Relaxed crystal structures

Hf3Cu4Si2 (P-62m), relaxed in PBEsol:
{"group": "P-62m", "cell": {"a": 6.232, "c": 3.939}, "sites": [["Hf", "3f", 0.4132, 0, 0], ["Cu", "1a", 0, 0, 0], ["Cu", "3g", 0.7538, 0, 0.5], ["Si", "2d", "1/3", "2/3", 0.5]]}

Hf18Cu24Si12B (Amm2), no spin, relaxed in r2SCAN:
{"group": "Amm2", "cell": {"a": 7.925, "b": 10.848, "c": 18.98}, "sites": [["Hf", "2a", 0, 0, 0.13], ["Hf", "2a", 0, 0, 0.481], ["Hf", "2a", 0, 0, 0.8041], ["Hf", "2b", 0.5, 0, 0.1355], ["Hf", "2b", 0.5, 0, 0.4724], ["Hf", "2b", 0.5, 0, 0.8037], ["Hf", "4d", 0, 0.2094, 0.262], ["Hf", "4d", 0, 0.2064, 0.5975], ["Hf", "4d", 0, 0.2104, 0.93], ["Hf", "4e", 0.5, 0.2052, 0.2635], ["Hf", "4e", 0.5, 0.2054, 0.5973], ["Hf", "4e", 0.5, 0.2064, 0.9304], ["Cu", "2a", 0, 0, -0.0054], ["Cu", "2a", 0, 0, 0.3484], ["Cu", "2a", 0, 0, 0.6668], ["Cu", "2b", 0.5, 0, -0.001], ["Cu", "2b", 0.5, 0, 0.335], ["Cu", "2b", 0.5, 0, 0.6673], ["Cu", "4c", 0.2576, 0, 0.25], ["Cu", "4c", 0.2538, 0, 0.5856], ["Cu", "4c", 0.2519, 0, 0.9163], ["Cu", "8f", 0.2509, 0.1231, 0.0395], ["Cu", "8f", 0.2541, 0.124, 0.3757], ["Cu", "8f", 0.252, 0.1228, 0.708], ["Si", "8f", 0.2507, 0.1685, 0.1643], ["Si", "8f", 0.2512, 0.1671, 0.5006], ["Si", "8f", 0.2503, 0.1676, 0.8331], ["B", "2a", 0, 0, 0.2476]]}

Hf18Cu24Si12C (Amm2), no spin, relaxed in r2SCAN:
{"group": "Amm2", "cell": {"a": 7.922, "b": 10.83, "c": 18.994}, "sites": [["Hf", "2a", 0, 0, 0.13], ["Hf", "2a", 0, 0, 0.4751], ["Hf", "2a", 0, 0, 0.7982], ["Hf", "2b", 0.5, 0, 0.1311], ["Hf", "2b", 0.5, 0, 0.4676], ["Hf", "2b", 0.5, 0, 0.7987], ["Hf", "4d", 0, 0.2015, 0.2571], ["Hf", "4d", 0, 0.2077, 0.5931], ["Hf", "4d", 0, 0.2095, 0.9247], ["Hf", "4e", 0.5, 0.2052, 0.259], ["Hf", "4e", 0.5, 0.205, 0.5923], ["Hf", "4e", 0.5, 0.2053, 0.9253], ["Cu", "2a", 0, 0, -0.0079], ["Cu", "2a", 0, 0, 0.343], ["Cu", "2a", 0, 0, 0.6612], ["Cu", "2b", 0.5, 0, -0.0054], ["Cu", "2b", 0.5, 0, 0.3304], ["Cu", "2b", 0.5, 0, 0.6625], ["Cu", "4c", 0.2589, 0, 0.2451], ["Cu", "4c", 0.2529, 0, 0.5805], ["Cu", "4c", 0.2508, 0, 0.9114], ["Cu", "8f", 0.2508, 0.1229, 0.0347], ["Cu", "8f", 0.255, 0.1241, 0.3714], ["Cu", "8f", 0.2505, 0.1227, 0.7033], ["Si", "8f", 0.2535, 0.1699, 0.1589], ["Si", "8f", 0.2509, 0.1678, 0.4957], ["Si", "8f", 0.2492, 0.1678, 0.8278], ["C", "2a", 0, 0, 0.2427]]}
